Relaxed crystal structures

KN3 (R-3m), relaxed in r2SCAN:
{"group": "R-3m", "cell": {"a": 4.175, "c": 16.216}, "sites": [["K", "3a", 0, 0, 0], ["N", "3b", 0, 0, 0.5], ["N", "6c", 0, 0, 0.4275]]}

Ca2BN2(N3) (P4/mmm), relaxed in r2SCAN:
{"group": "P4/mmm", "cell": {"a": 3.247, "c": 10.552}, "sites": [["Ca", "2g", 0, 0, 0.2068], ["B", "1c", 0.5, 0.5, 0], ["N", "2h", 0.5, 0.5, 0.1268], ["N", "2h", 0.5, 0.5, 0.3887], ["N", "1d", 0.5, 0.5, 0.5]]}
